Relaxed surfaces of Gd2Pt2Cd (P4/mbm)

Miller indices refer to the conventional cell with roughly a = 7.8 Å, c = 3.8 Å. A slab's termination, or an adsorbate's site, needn't be the most stable one. Unless it was free, the lattice is the bulk crystal's, which may come from another functional.

A (201) slab (8 Cd, 16 Gd and 16 Pt atoms), relaxed in r2SCAN:
40
Lattice="7.7128 0 0 0 10.7778 0 0 0 24.8748" pbc="T T F"
Gd 6.468 1.687 8.034
Pt 6.504 4.599 7.957
Gd 5.101 7.076 8.033
Pt 5.065 9.988 7.956
Cd 3.824 3.914 8.561
Cd 0.032 9.302 8.56
Gd 2.616 0.704 8.868
Gd 1.24 6.093 8.867
Pt 1.046 3.116 9.037
Pt 2.811 8.505 9.037
Pt 4.921 1.781 10.344
Pt 6.647 7.17 10.344
Gd 6.429 4.216 10.701
Gd 5.14 9.605 10.701
Cd 0.015 1.041 11.006
Cd 3.841 6.43 11.006
Gd 2.506 3.308 11.519
Gd 1.35 8.698 11.518
Pt 2.839 0.373 11.748
Pt 1.017 5.762 11.748
Pt 4.873 4.408 13.127
Pt 6.695 9.797 13.126
Gd 5.207 1.472 13.357
Gd 6.362 6.861 13.356
Cd 7.698 3.74 13.869
Cd 3.871 9.129 13.869
Gd 1.284 0.564 14.174
Gd 2.573 5.953 14.173
Pt 2.791 3 14.531
Pt 1.065 8.388 14.531
Pt 6.667 1.664 15.838
Pt 4.902 7.053 15.838
Gd 5.096 4.076 16.008
Gd 6.472 9.465 16.007
Cd 3.888 0.867 16.315
Cd 7.681 6.256 16.314
Gd 1.244 3.093 16.842
Gd 2.612 8.482 16.841
Pt 1.209 0.181 16.919
Pt 2.647 5.57 16.918

A (100) slab (16 Cd, 32 Gd and 32 Pt atoms), relaxed in r2SCAN:
80
Lattice="7.5345 0 0 0 15.4255 0 0 0 30.7932" pbc="T T F"
Cd 1.884 15.232 7.917
Cd 5.651 15.232 7.917
Pt 1.884 4.707 8.762
Pt 5.651 4.707 8.762
Pt 1.884 12.576 8.786
Pt 5.651 12.576 8.786
Gd 0 2.618 9.097
Gd 3.767 2.618 9.097
Gd 0 10.438 9.175
Gd 3.767 10.438 9.175
Gd 0 6.378 10.168
Gd 3.767 6.378 10.168
Gd 0 13.996 10.388
Gd 3.767 13.996 10.388
Pt 1.884 1.007 10.494
Pt 5.651 1.007 10.494
Pt 1.884 8.742 10.463
Pt 5.651 8.742 10.463
Cd 1.884 3.861 11.573
Cd 5.651 3.861 11.573
Cd 1.884 11.545 11.645
Cd 5.651 11.545 11.645
Pt 1.884 6.678 12.451
Pt 5.651 6.678 12.451
Pt 1.884 14.438 12.596
Pt 5.651 14.438 12.596
Gd 0 1.342 12.812
Gd 3.767 1.342 12.812
Gd 0 9.004 12.78
Gd 3.767 9.004 12.78
Gd 0 5.138 14.04
Gd 3.767 5.138 14.04
Gd 0 12.83 14.083
Gd 3.767 12.83 14.083
Pt 1.884 2.803 14.441
Pt 5.651 2.803 14.441
Pt 1.884 10.475 14.427
Pt 5.651 10.475 14.427
Cd 1.884 0.016 15.416
Cd 5.651 0.016 15.416
Cd 1.884 7.697 15.377
Cd 5.651 7.697 15.377
Pt 1.884 4.91 16.352
Pt 5.651 4.91 16.352
Pt 1.884 12.663 16.366
Pt 5.651 12.663 16.366
Gd 0 10.308 16.71
Gd 3.767 10.308 16.71
Gd 0 2.575 16.753
Gd 3.767 2.575 16.753
Gd 0 6.371 17.981
Gd 3.767 6.371 17.981
Gd 0 14.134 18.014
Gd 3.767 14.134 18.014
Pt 1.884 8.7 18.197
Pt 5.651 8.7 18.197
Pt 1.884 1.035 18.342
Pt 5.651 1.035 18.342
Cd 1.884 11.593 19.148
Cd 5.651 11.593 19.148
Cd 1.884 3.852 19.22
Cd 5.651 3.852 19.22
Pt 1.884 6.706 20.299
Pt 5.651 6.706 20.299
Pt 1.884 14.396 20.33
Pt 5.651 14.396 20.33
Gd 0 9.142 20.405
Gd 3.767 9.142 20.405
Gd 0 1.335 20.626
Gd 3.767 1.335 20.626
Gd 0 12.701 21.618
Gd 3.767 12.701 21.618
Gd 0 5.095 21.696
Gd 3.767 5.095 21.696
Pt 1.884 3.006 22.031
Pt 5.651 3.006 22.031
Pt 1.884 10.563 22.008
Pt 5.651 10.563 22.008
Cd 1.884 7.907 22.876
Cd 5.651 7.907 22.876

A (110) slab (8 Cd, 16 Gd and 16 Pt atoms), relaxed in r2SCAN with the first 12 atoms held:
40
Lattice="7.5345 0 0 0 10.9031 0 0 0 25.4009" pbc="T T F"
Pt 1.884 2.717 11.852
Pt 5.651 2.717 11.852
Gd 0 8.18 12.259
Gd 3.767 8.18 12.259
Cd 1.884 5.447 13.142
Cd 5.651 5.447 13.142
Cd 1.884 10.899 13.142
Cd 5.651 10.899 13.142
Gd 0 2.714 14.024
Gd 3.767 2.714 14.024
Pt 1.884 8.178 14.431
Pt 5.651 8.178 14.431
Cd 1.884 0.176 7.805
Cd 5.651 0.176 7.805
Cd 1.884 5.268 7.811
Cd 5.651 5.268 7.811
Gd 0 8.17 8.628
Gd 3.767 8.17 8.628
Pt 1.884 2.722 8.98
Pt 5.651 2.722 8.98
Pt 1.884 6.75 10.282
Pt 5.651 6.75 10.282
Pt 1.884 9.605 10.279
Pt 5.651 9.605 10.279
Gd 0 0.944 10.422
Gd 3.767 0.944 10.422
Gd 0 4.504 10.431
Gd 3.767 4.504 10.431
Pt 1.884 1.282 15.915
Pt 5.651 1.282 15.915
Pt 1.884 4.147 15.924
Pt 5.651 4.147 15.924
Gd 0 6.383 15.943
Gd 3.767 6.383 15.943
Gd 0 9.952 15.963
Gd 3.767 9.952 15.963
Pt 1.884 8.163 17.257
Pt 5.651 8.163 17.257
Gd 0 2.714 17.501
Gd 3.767 2.714 17.501

A (221) slab (12 Cd, 24 Gd and 24 Pt atoms, net moment 0.5 μB), relaxed in r2SCAN with the first 20 atoms held:
60
Lattice="10.7822 0 0 -5.265 9.4042 0 0 0 27.9746" pbc="T T F"
Pt 3.471 1.123 12.107
Gd 6.447 1.523 12.161
Gd -0.677 7.743 12.171
Pt 2.298 8.143 12.225
Gd 4.714 6.729 12.881
Cd 9.592 0.703 13.27
Pt 6.23 4.169 13.266
Cd 1.568 5.405 13.27
Pt -3.093 6.642 13.275
Gd -1.577 4.082 13.66
Pt 0.839 2.668 14.315
Pt 4.93 0.283 14.434
Gd 3.814 3.068 14.369
Gd -3.31 9.288 14.38
Gd 2.081 8.273 15.089
Cd 6.959 2.248 15.478
Pt 3.597 5.713 15.474
Cd -1.064 6.95 15.478
Pt 5.056 8.187 15.483
Gd 6.573 5.626 15.868
Pt 3.58 7.377 7.711
Gd 4.528 4.73 7.936
Pt 7.437 5.136 7.948
Gd 6.346 7.851 7.922
Gd -0.831 3.653 8.499
Pt 0.736 1.094 8.969
Cd 6.748 2.397 8.964
Pt 2.151 3.536 8.97
Cd -1.297 7.06 8.964
Gd 3.648 1.037 9.315
Pt 0.778 9.016 9.83
Gd 1.932 6.255 9.936
Gd 3.751 9.38 9.914
Pt 4.938 6.594 10.091
Gd 7.334 5.188 10.695
Pt 8.878 2.621 10.975
Pt -0.453 5.084 10.978
Cd 4.186 3.876 11.103
Cd -3.829 8.568 11.09
Gd 1.043 2.548 11.477
Gd -0.694 1.448 16.542
Pt -1.788 4.209 16.531
Gd 1.156 4.606 16.54
Pt 2.243 1.856 16.728
Gd 4.684 0.426 17.254
Pt 7.695 0.298 17.782
Cd 4.27 3.863 17.77
Pt 0.989 7.268 17.77
Cd -3.797 8.506 17.776
Gd 3.944 7.164 18.042
Pt 6.401 5.727 18.626
Gd 7.44 3.008 18.719
Gd -1.504 6.162 18.706
Pt -0.321 3.362 18.873
Gd 2.109 1.941 19.511
Pt 5.039 1.878 19.645
Pt -1.687 8.808 19.638
Cd 9.759 0.734 19.677
Cd 1.6 5.27 19.69
Gd 1.097 8.832 20.175
